Relaxed structures: P63/mmc Ta4AlC3(0001) on F-43m ZnSe(110)

8 cells of Ta4AlC3(0001) on 3 of ZnSe(110), with [1-100] along [001]; the film is strained by +4.5% and −4.0% in the plane and +0.0% along its normal. The learned potential PET-MAD placed the film on the substrate, for up to three pairs of terminations. DFT then relaxed up to 6 Å on each side of the interface, with the rest of the substrate held and the rest of the film rigid, and the same atoms of each slab alone.

The interface (8 Al, 24 C, 30 Se, 32 Ta and 30 Zn atoms), relaxed in r2SCAN+rVV10:
124
Lattice="0 5.6447 0 -11.9743 0 0 0 0 43.2" pbc="T T F"
Se -7.986 4.357 6.501
Se -3.995 4.357 6.501
Se -0.003 4.357 6.501
Zn -9.983 3.236 7.133
Zn -5.992 3.236 7.133
Zn -2 3.236 7.133
Zn -7.982 5.633 8.569
Zn -3.991 5.633 8.569
Zn 0.001 5.633 8.569
Se -9.979 1.408 8.671
Se -5.988 1.408 8.671
Se -1.996 1.408 8.671
Se -7.982 4.252 10.625
Se -3.991 4.252 10.625
Se 0 4.252 10.625
Zn -9.977 2.833 10.669
Zn -5.986 2.833 10.669
Zn -1.994 2.833 10.669
Zn -7.983 0 12.639
Zn -3.991 0 12.639
Zn 0 0 12.639
Se -9.979 1.411 12.639
Se -5.987 1.411 12.639
Se -1.996 1.411 12.639
Zn -9.979 2.822 14.634
Zn -5.987 2.822 14.634
Zn -1.996 2.822 14.634
Se -7.983 4.234 14.634
Se -3.991 4.234 14.634
Se 0 4.234 14.634
Zn -7.983 0 16.63
Zn -3.991 0 16.63
Zn 0 0 16.63
Se -9.979 1.411 16.63
Se -5.987 1.411 16.63
Se -1.996 1.411 16.63
Zn -9.979 2.822 18.626
Zn -5.987 2.822 18.626
Zn -1.996 2.822 18.626
Se -7.983 4.234 18.626
Se -3.991 4.234 18.626
Se 0 4.234 18.626
Zn -7.981 0.044 20.585
Zn -3.991 0.023 20.593
Zn 0 0.043 20.586
Se -5.981 1.41 20.612
Se -2 1.408 20.61
Se -9.978 1.447 20.671
Se -3.99 4.191 22.526
Zn -5.984 2.787 22.617
Zn -1.997 2.784 22.615
Zn -9.977 2.978 22.589
Se -7.916 4.286 22.566
Se -0.065 4.284 22.565
Se -5.753 1.73 24.889
Se -2.219 1.728 24.889
Zn -3.984 4.607 24.878
Zn -7.772 4.964 24.875
Zn -0.216 4.953 24.876
Se -9.973 2.466 25.007
Ta -3.984 0.724 26.903
Ta -5.523 3.437 26.927
Ta -2.446 3.437 26.926
Ta -9.971 0.705 26.953
Ta -6.985 0.694 26.997
Ta -0.983 0.694 26.997
Ta -11.417 3.518 27.013
Ta -8.525 3.517 27.013
C -3.984 2.57 28.108
C -5.479 5.365 28.09
C -2.489 5.366 28.09
C -9.971 2.495 28.197
C -6.993 2.549 28.153
C -0.975 2.55 28.153
C -11.46 5.37 28.174
C -8.482 5.37 28.174
Ta -11.479 1.577 29.442
Ta -8.464 1.577 29.442
Ta -5.466 1.607 29.424
Ta -2.502 1.607 29.424
Ta -9.971 4.396 29.445
Ta -6.96 4.4 29.417
Ta -3.984 4.418 29.368
Ta -1.008 4.4 29.417
C -3.984 0.609 30.75
C -9.971 0.616 30.767
C -6.964 0.615 30.76
C -1.004 0.616 30.76
C -11.476 3.441 30.772
C -8.466 3.441 30.772
C -5.472 3.434 30.757
C -2.496 3.434 30.757
Ta -9.97 2.466 32.087
Ta -6.977 2.466 32.087
Ta -3.983 2.466 32.087
Ta -0.99 2.466 32.087
Ta -11.467 5.288 32.087
Ta -8.474 5.288 32.087
Ta -5.48 5.288 32.087
Ta -2.486 5.288 32.087
C -11.469 1.506 33.376
C -8.475 1.506 33.376
C -5.481 1.506 33.376
C -2.488 1.506 33.376
C -9.972 4.329 33.376
C -6.978 4.329 33.376
C -3.985 4.329 33.376
C -0.991 4.329 33.376
Ta -9.973 0.531 34.574
Ta -6.98 0.531 34.574
Ta -3.986 0.531 34.574
Ta -0.993 0.531 34.574
Ta -11.47 3.354 34.574
Ta -8.477 3.354 34.574
Ta -5.483 3.354 34.574
Ta -2.49 3.354 34.574
Al -9.969 2.395 36.763
Al -6.976 2.395 36.763
Al -3.982 2.395 36.763
Al -0.989 2.395 36.763
Al -11.466 5.217 36.763
Al -8.473 5.217 36.763
Al -5.479 5.217 36.763
Al -2.485 5.217 36.763

The strained slab of P63/mmc Ta4AlC3(0001) alone (8 Al, 24 C and 32 Ta atoms), relaxed in r2SCAN+rVV10:
64
Lattice="0 5.6447 0 -11.9743 0 0 0 0 23.04" pbc="T T F"
Ta -9.968 0.718 6.639
Ta -6.974 0.718 6.64
Ta -3.981 0.718 6.64
Ta -0.987 0.718 6.64
Ta -11.465 3.54 6.639
Ta -8.471 3.54 6.639
Ta -5.478 3.54 6.639
Ta -2.484 3.54 6.64
C -9.968 2.579 7.79
C -6.974 2.579 7.79
C -3.981 2.579 7.79
C -0.987 2.58 7.79
C -11.465 5.402 7.79
C -8.471 5.402 7.79
C -5.477 5.402 7.79
C -2.484 5.402 7.79
Ta -11.464 1.619 9.083
Ta -8.471 1.619 9.083
Ta -5.477 1.619 9.083
Ta -2.484 1.619 9.083
Ta -9.968 4.442 9.083
Ta -6.974 4.442 9.083
Ta -3.981 4.442 9.083
Ta -0.987 4.442 9.083
C -9.968 0.657 10.425
C -6.974 0.657 10.425
C -3.98 0.657 10.425
C -0.987 0.657 10.425
C -11.464 3.479 10.425
C -8.471 3.479 10.425
C -5.477 3.479 10.425
C -2.484 3.479 10.425
Ta -9.967 2.513 11.743
Ta -6.973 2.513 11.743
Ta -3.98 2.513 11.743
Ta -0.986 2.513 11.743
Ta -11.464 5.335 11.743
Ta -8.47 5.335 11.743
Ta -5.477 5.335 11.743
Ta -2.483 5.335 11.743
C -11.465 1.553 13.032
C -8.472 1.553 13.032
C -5.478 1.553 13.032
C -2.484 1.553 13.032
C -9.968 4.375 13.032
C -6.975 4.375 13.032
C -3.981 4.375 13.032
C -0.988 4.375 13.032
Ta -9.97 0.578 14.229
Ta -6.976 0.578 14.229
Ta -3.983 0.578 14.229
Ta -0.989 0.578 14.229
Ta -11.467 3.4 14.229
Ta -8.473 3.4 14.229
Ta -5.48 3.4 14.229
Ta -2.486 3.4 14.229
Al -9.966 2.441 16.418
Al -6.972 2.441 16.418
Al -3.979 2.441 16.418
Al -0.985 2.441 16.418
Al -11.463 5.264 16.418
Al -8.469 5.264 16.418
Al -5.476 5.264 16.418
Al -2.482 5.264 16.418

The interface (8 Al, 24 C, 30 Se, 32 Ta and 30 Zn atoms), relaxed in r2SCAN+rVV10:
124
Lattice="0 5.6447 0 -11.9743 0 0 0 0 43.2" pbc="T T F"
Se -7.986 4.357 6.533
Se -3.995 4.357 6.533
Se -0.003 4.357 6.533
Zn -9.983 3.236 7.165
Zn -5.992 3.236 7.165
Zn -2 3.236 7.165
Zn -7.982 5.633 8.602
Zn -3.991 5.633 8.602
Zn 0.001 5.633 8.602
Se -9.979 1.408 8.703
Se -5.988 1.408 8.703
Se -1.996 1.408 8.703
Zn -9.977 2.833 10.701
Zn -5.986 2.833 10.701
Zn -1.994 2.833 10.701
Se -7.982 4.252 10.658
Se -3.991 4.252 10.658
Se 0 4.252 10.658
Zn -7.983 0 12.671
Zn -3.991 0 12.671
Zn 0 0 12.671
Se -9.979 1.411 12.671
Se -5.987 1.411 12.671
Se -1.996 1.411 12.671
Zn -9.979 2.822 14.667
Zn -5.987 2.822 14.667
Zn -1.996 2.822 14.667
Se -7.983 4.234 14.667
Se -3.991 4.234 14.667
Se 0 4.234 14.667
Zn -7.983 0 16.662
Zn -3.991 0 16.662
Zn 0 0 16.662
Se -9.979 1.411 16.662
Se -5.987 1.411 16.662
Se -1.996 1.411 16.662
Zn -9.979 2.822 18.658
Zn -5.987 2.822 18.658
Zn -1.996 2.822 18.658
Se -7.983 4.234 18.658
Se -3.991 4.234 18.658
Se 0 4.234 18.658
Zn -7.978 0.046 20.608
Zn -3.993 0.005 20.649
Zn -0.013 0.025 20.627
Se -9.992 1.416 20.65
Se -5.973 1.423 20.662
Se -2.007 1.423 20.691
Se -7.986 4.231 22.536
Zn -9.974 2.867 22.624
Se -0.027 4.231 22.597
Zn -6.02 2.84 22.668
Zn -2.017 2.849 22.688
Se -4.003 4.238 22.651
Se -5.987 1.346 24.614
Se -9.956 1.361 24.556
Zn -7.992 5.325 24.696
Zn -11.809 5.268 24.766
Se -2.064 1.572 24.871
Zn -3.985 5.258 24.858
Al -8.117 4.368 26.925
Al -3.58 1.498 27.032
Al -0.704 1.497 27.029
Al -6.59 1.622 26.979
Al -9.661 1.65 26.967
Al -2.226 4.35 26.983
Al -11.303 4.37 26.979
Al -5.022 4.383 26.994
Ta -11.141 0.57 29.149
Ta -8.141 0.586 29.127
Ta -9.649 3.41 29.136
Ta -6.637 3.401 29.149
Ta -2.157 0.534 29.176
Ta -5.142 0.56 29.155
Ta -3.649 3.357 29.183
Ta -0.675 3.367 29.175
C -8.145 2.443 30.341
C -9.636 5.262 30.348
C -11.136 2.431 30.356
C -5.155 2.42 30.367
C -2.158 2.401 30.384
C -3.657 5.233 30.382
C -0.653 5.239 30.376
C -6.651 5.258 30.354
Ta -9.637 1.48 31.623
Ta -6.654 1.476 31.628
Ta -3.658 1.468 31.647
Ta -0.652 1.468 31.643
Ta -11.132 4.292 31.633
Ta -8.145 4.296 31.623
Ta -5.157 4.291 31.64
Ta -2.155 4.287 31.65
C -11.138 0.503 32.968
C -8.144 0.503 32.968
C -5.151 0.503 32.968
C -2.157 0.503 32.968
C -9.641 3.325 32.968
C -6.648 3.325 32.968
C -3.654 3.325 32.968
C -0.66 3.325 32.968
Ta -11.14 2.339 34.284
Ta -8.146 2.339 34.284
Ta -5.153 2.339 34.284
Ta -2.159 2.339 34.284
Ta -9.643 5.161 34.284
Ta -6.649 5.161 34.284
Ta -3.656 5.161 34.284
Ta -0.662 5.161 34.284
C -9.642 1.391 35.571
C -6.649 1.391 35.571
C -3.655 1.391 35.571
C -0.661 1.391 35.571
C -11.139 4.213 35.571
C -8.145 4.213 35.571
C -5.152 4.213 35.571
C -2.158 4.213 35.571
Ta -11.138 0.441 36.773
Ta -8.144 0.441 36.773
Ta -5.151 0.441 36.773
Ta -2.157 0.441 36.773
Ta -9.641 3.263 36.773
Ta -6.648 3.263 36.773
Ta -3.654 3.263 36.773
Ta -0.66 3.263 36.773

The strained slab of P63/mmc Ta4AlC3(0001) alone (8 Al, 24 C and 32 Ta atoms), relaxed in r2SCAN+rVV10:
64
Lattice="0 5.6447 0 -11.9743 0 0 0 0 23.04" pbc="T T F"
Al -9.652 1.544 6.558
Al -6.658 1.544 6.558
Al -3.664 1.544 6.558
Al -0.671 1.544 6.558
Al -11.148 4.366 6.558
Al -8.155 4.366 6.558
Al -5.161 4.366 6.558
Al -2.168 4.366 6.558
Ta -11.148 0.559 8.805
Ta -8.154 0.559 8.805
Ta -5.161 0.559 8.805
Ta -2.167 0.559 8.805
Ta -9.651 3.381 8.805
Ta -6.658 3.381 8.805
Ta -3.664 3.381 8.805
Ta -0.67 3.381 8.805
C -11.148 2.421 10.001
C -8.154 2.421 10.001
C -5.161 2.421 10.001
C -2.167 2.421 10.001
C -9.651 5.244 10.001
C -6.657 5.244 10.001
C -3.664 5.244 10.001
C -0.67 5.244 10.001
Ta -9.651 1.466 11.281
Ta -6.657 1.466 11.281
Ta -3.664 1.466 11.281
Ta -0.67 1.466 11.281
Ta -11.148 4.289 11.281
Ta -8.154 4.289 11.281
Ta -5.161 4.289 11.281
Ta -2.167 4.289 11.281
C -11.148 0.497 12.611
C -8.154 0.497 12.611
C -5.161 0.497 12.611
C -2.167 0.497 12.611
C -9.651 3.32 12.611
C -6.657 3.32 12.611
C -3.664 3.32 12.611
C -0.67 3.32 12.611
Ta -11.15 2.334 13.927
Ta -8.156 2.334 13.927
Ta -5.163 2.334 13.927
Ta -2.169 2.334 13.927
Ta -9.653 5.156 13.927
Ta -6.659 5.156 13.927
Ta -3.666 5.156 13.927
Ta -0.672 5.156 13.927
C -9.652 1.386 15.214
C -6.658 1.386 15.214
C -3.665 1.386 15.214
C -0.671 1.386 15.214
C -11.149 4.208 15.214
C -8.155 4.208 15.214
C -5.162 4.208 15.214
C -2.168 4.208 15.214
Ta -11.148 0.436 16.416
Ta -8.154 0.436 16.416
Ta -5.161 0.436 16.416
Ta -2.167 0.436 16.416
Ta -9.651 3.258 16.416
Ta -6.657 3.258 16.416
Ta -3.664 3.258 16.416
Ta -0.67 3.258 16.416
